Relaxed surfaces of Th5As4In (Cmcm)

Miller indices refer to the conventional cell with roughly a = 4.3 Å, b = 61.2 Å, c = 4.3 Å. A slab's termination, or an adsorbate's site, needn't be the most stable one. Unless it was free, the lattice is the bulk crystal's, which may come from another functional.

A (010) slab (8 As, 2 In and 10 Th atoms), relaxed in RPBE with the first 16 atoms held:
20
Lattice="4.3271 0 0 0 4.314 0 0 0 42.9912" pbc="T T F"
As 2.164 3.235 6.425
Th 0 1.078 6.708
As 0 1.078 9.572
Th 2.164 3.235 9.583
Th 0 1.078 12.586
As 2.164 3.235 12.597
As 0 1.078 15.602
Th 2.164 3.235 15.609
Th 0 1.078 18.615
As 2.164 3.235 18.646
As 0 1.078 21.558
Th 2.164 3.235 21.687
Th 0 1.078 24.483
In 2.164 3.235 25.284
In 2.164 1.078 27.262
Th 0 3.235 28.063
Th 2.164 1.078 30.894
As 0 3.235 30.963
Th 0 3.235 33.792
As 2.164 1.078 34.045

A (010) slab (8 As, 2 In and 10 Th atoms), relaxed in RPBE with the first 16 atoms held:
20
Lattice="4.3271 0 0 0 4.314 0 0 0 42.9912" pbc="T T F"
As 2.164 1.078 6.467
Th 0 3.235 6.708
As 0 3.235 9.531
Th 2.164 1.078 9.632
Th 0 3.235 12.428
In 2.164 1.078 13.229
In 2.164 3.235 15.207
Th 0 1.078 16.008
Th 2.164 3.235 18.805
As 0 1.078 18.933
As 2.164 3.235 21.845
Th 0 1.078 21.876
As 0 1.078 24.889
Th 2.164 3.235 24.882
Th 0 1.078 27.905
As 2.164 3.235 27.894
As 0 1.078 30.879
Th 2.164 3.235 30.927
Th 0 1.078 33.759
As 2.164 3.235 34.068

A (010) slab with H added as an adsorbate (16 As, 1 H, 4 In and 20 Th atoms), relaxed in RPBE with the first 32 atoms held:
41
Lattice="4.3271 4.314 0 -4.3271 4.314 0 0 0 42.9912" pbc="T T F"
As -2.164 5.392 6.467
As 2.164 5.392 6.467
Th 0 3.235 6.708
Th 0 7.549 6.708
As 0 3.235 9.531
As 0 7.549 9.531
Th -2.164 5.392 9.632
Th 2.164 5.392 9.632
Th 0 3.235 12.428
Th 0 7.549 12.428
In -2.164 5.392 13.229
In 2.164 5.392 13.229
In -2.164 3.235 15.207
In 2.164 3.235 15.207
Th 0 1.078 16.008
Th 0 5.392 16.008
Th -2.164 3.235 18.805
Th 2.164 3.235 18.805
As 0 1.078 18.933
As 0 5.392 18.933
As -2.164 3.235 21.845
As 2.164 3.235 21.845
Th 0 1.078 21.876
Th 0 5.392 21.876
As 0 1.078 24.889
Th -2.164 3.235 24.882
Th 2.164 3.235 24.882
As 0 5.392 24.889
Th 0 1.078 27.905
As -2.164 3.235 27.894
As 2.164 3.235 27.894
Th 0 5.392 27.905
As 0 1.088 30.928
Th -2.174 3.235 30.914
Th 2.173 3.235 30.913
As 0 5.383 30.928
Th 0.002 1.284 33.861
As -2.411 3.235 33.919
As 2.416 3.235 33.917
Th 0.002 5.187 33.861
H 0.002 3.235 35.039

A (010) slab with H added as an adsorbate (16 As, 1 H, 4 In and 20 Th atoms), relaxed in RPBE with the first 32 atoms held:
41
Lattice="4.3271 4.314 0 -4.3271 4.314 0 0 0 42.9912" pbc="T T F"
As -2.164 3.235 6.425
As 2.164 3.235 6.425
Th 0 1.078 6.708
Th 0 5.392 6.708
As 0 1.078 9.572
Th -2.164 3.235 9.583
Th 2.164 3.235 9.583
As 0 5.392 9.572
Th 0 1.078 12.586
As -2.164 3.235 12.597
As 2.164 3.235 12.597
Th 0 5.392 12.586
As 0 1.078 15.602
Th -2.164 3.235 15.609
Th 2.164 3.235 15.609
As 0 5.392 15.602
Th 0 1.078 18.615
As -2.164 3.235 18.646
As 2.164 3.235 18.646
Th 0 5.392 18.615
As 0 1.078 21.558
As 0 5.392 21.558
Th -2.164 3.235 21.687
Th 2.164 3.235 21.687
Th 0 1.078 24.483
Th 0 5.392 24.483
In -2.164 3.235 25.284
In 2.164 3.235 25.284
In -2.164 5.392 27.262
In 2.164 5.392 27.262
Th 0 3.235 28.063
Th 0 7.549 28.063
Th -2.137 5.392 30.836
Th 2.137 5.392 30.834
As 0 3.207 31.002
As 0 7.578 31.002
Th -0.003 3.035 33.874
As -1.927 5.392 33.87
As 1.921 5.392 33.868
Th -0.003 7.75 33.874
H -0.004 1.078 35.052

A (111) slab (24 As, 6 In and 30 Th atoms), relaxed in RPBE:
60
Lattice="6.1102 0 0 1.5322 30.4155 0 0 0 23.1488" pbc="T T F"
In 0.669 1.167 7.565
Th 3.79 1.995 7.861
As 3.818 4.884 7.892
As 0.749 7.779 8.073
Th 0.764 4.757 8.244
As 3.807 10.811 8.2
As 0.759 13.8 8.341
Th 3.807 7.809 8.388
Th 0.752 10.777 8.526
As 3.822 16.811 8.476
As 6.885 19.816 8.613
Th 3.814 13.79 8.662
Th 6.877 16.793 8.797
As 3.84 22.841 8.773
Th 3.829 19.803 8.932
As 6.916 25.798 8.879
In 3.928 29.456 8.855
Th 6.897 22.805 9.072
Th 3.863 25.819 9.227
Th 7.001 28.736 9.178
In 3.804 0.933 10.829
Th 0.773 1.676 10.926
Th 3.796 4.468 11.078
As 0.739 4.64 11.087
As 3.794 7.543 11.229
Th 0.738 7.605 11.224
As 0.75 10.612 11.372
Th 3.804 10.609 11.369
Th 0.757 13.624 11.506
As 3.813 13.624 11.507
Th 3.821 16.638 11.643
As 6.876 16.638 11.642
As 3.828 19.65 11.777
Th 6.884 19.653 11.78
Th 3.84 22.657 11.925
As 6.894 22.719 11.92
As 3.839 25.622 12.062
Th 6.893 25.794 12.071
Th 3.806 28.586 12.223
In 6.884 29.329 12.32
Th 0.715 4.443 13.921
Th 3.687 1.526 13.971
Th 3.792 7.457 14.077
Th 0.749 10.459 14.216
In 0.65 0.806 14.294
As 3.772 4.464 14.27
As 0.738 7.421 14.375
Th 3.812 13.47 14.352
As 3.803 10.447 14.536
Th 6.874 16.472 14.487
Th 3.826 19.485 14.623
As 0.756 13.451 14.673
As 3.819 16.462 14.807
Th 6.881 22.453 14.761
As 6.881 19.451 14.949
Th 3.814 25.505 14.905
As 3.829 22.483 15.076
As 6.871 25.378 15.256
Th 6.899 28.267 15.287
In 3.909 29.095 15.584

A (111) slab with H added as an adsorbate (24 As, 1 H, 6 In and 30 Th atoms), relaxed in RPBE with the first 34 atoms held:
61
Lattice="6.1102 0 0 1.5322 30.4155 0 0 0 23.1488" pbc="T T F"
In 0.669 1.167 6.315
Th 3.79 1.995 6.611
As 3.818 4.884 6.642
As 0.749 7.779 6.823
As 3.807 10.811 6.95
Th 0.764 4.757 6.994
Th 3.807 7.809 7.138
As 0.759 13.8 7.091
As 3.822 16.811 7.226
Th 0.752 10.777 7.276
Th 3.814 13.79 7.412
As 6.885 19.816 7.363
Th 6.877 16.793 7.547
As 3.84 22.841 7.523
As 6.916 25.798 7.629
In 3.928 29.456 7.605
Th 3.829 19.803 7.682
Th 6.897 22.805 7.822
Th 7.001 28.736 7.928
Th 3.863 25.819 7.977
In 3.804 0.933 9.579
Th 0.773 1.676 9.676
Th 3.796 4.468 9.828
As 0.739 4.64 9.837
As 3.794 7.543 9.979
Th 0.738 7.605 9.974
As 0.75 10.612 10.122
Th 3.804 10.609 10.119
Th 0.757 13.624 10.256
As 3.813 13.624 10.257
Th 3.821 16.638 10.393
As 6.876 16.638 10.392
As 3.828 19.65 10.527
Th 6.884 19.653 10.53
Th 3.841 22.635 10.659
As 6.892 22.721 10.671
As 3.868 25.587 10.839
Th 6.911 25.791 10.795
Th 3.696 28.536 10.883
In 6.791 29.309 11.179
Th 3.854 1.685 12.674
Th 0.774 4.464 12.676
Th 3.809 7.51 12.832
In 0.826 0.821 13.019
As 3.824 4.562 13.044
Th 0.76 10.475 12.968
As 0.756 7.446 13.118
Th 3.819 13.481 13.106
Th 6.879 16.471 13.241
As 3.813 10.477 13.287
As 0.762 13.46 13.422
Th 3.827 19.474 13.373
Th 6.879 22.421 13.505
As 3.824 16.461 13.557
As 6.885 19.436 13.698
Th 3.807 25.522 13.73
As 3.829 22.473 13.811
As 6.84 25.331 13.902
In 4.462 29.228 14.028
Th 7.434 28.145 14.126
H 2.888 26.955 15.222

A (111) slab with H added as an adsorbate (24 As, 1 H, 6 In and 30 Th atoms), relaxed in RPBE with the first 34 atoms held:
61
Lattice="6.1102 0 0 1.5322 30.4155 0 0 0 23.1488" pbc="T T F"
In 0.669 1.167 6.315
Th 3.79 1.995 6.611
As 3.818 4.884 6.642
As 0.749 7.779 6.823
As 3.807 10.811 6.95
Th 0.764 4.757 6.994
Th 3.807 7.809 7.138
As 0.759 13.8 7.091
As 3.822 16.811 7.226
Th 0.752 10.777 7.276
Th 3.814 13.79 7.412
As 6.885 19.816 7.363
Th 6.877 16.793 7.547
As 3.84 22.841 7.523
As 6.916 25.798 7.629
In 3.928 29.456 7.605
Th 3.829 19.803 7.682
Th 6.897 22.805 7.822
Th 7.001 28.736 7.928
Th 3.863 25.819 7.977
In 3.804 0.933 9.579
Th 0.773 1.676 9.676
Th 3.796 4.468 9.828
As 0.739 4.64 9.837
As 3.794 7.543 9.979
Th 0.738 7.605 9.974
As 0.75 10.612 10.122
Th 3.804 10.609 10.119
Th 0.757 13.624 10.256
As 3.813 13.624 10.257
Th 3.821 16.638 10.393
As 6.876 16.638 10.392
As 3.828 19.65 10.527
Th 6.884 19.653 10.53
Th 3.828 22.648 10.668
As 6.882 22.721 10.674
As 3.81 25.613 10.822
Th 6.864 25.798 10.816
Th 3.843 28.581 10.951
In 6.913 29.343 11.076
Th 0.718 4.423 12.672
Th 3.767 1.465 12.814
Th 3.794 7.44 12.83
In 0.734 0.811 12.994
As 3.775 4.441 13.002
Th 0.75 10.449 12.968
As 0.739 7.409 13.121
Th 3.809 13.458 13.105
Th 6.867 16.468 13.239
As 3.803 10.433 13.279
As 0.753 13.445 13.42
Th 3.812 19.478 13.374
Th 6.863 22.458 13.517
As 3.812 16.453 13.552
As 6.869 19.45 13.693
Th 3.785 25.497 13.675
As 3.811 22.478 13.815
As 6.841 25.387 13.991
Th 6.692 28.315 14.031
In 3.661 28.909 14.294
H 5.855 30.392 14.407
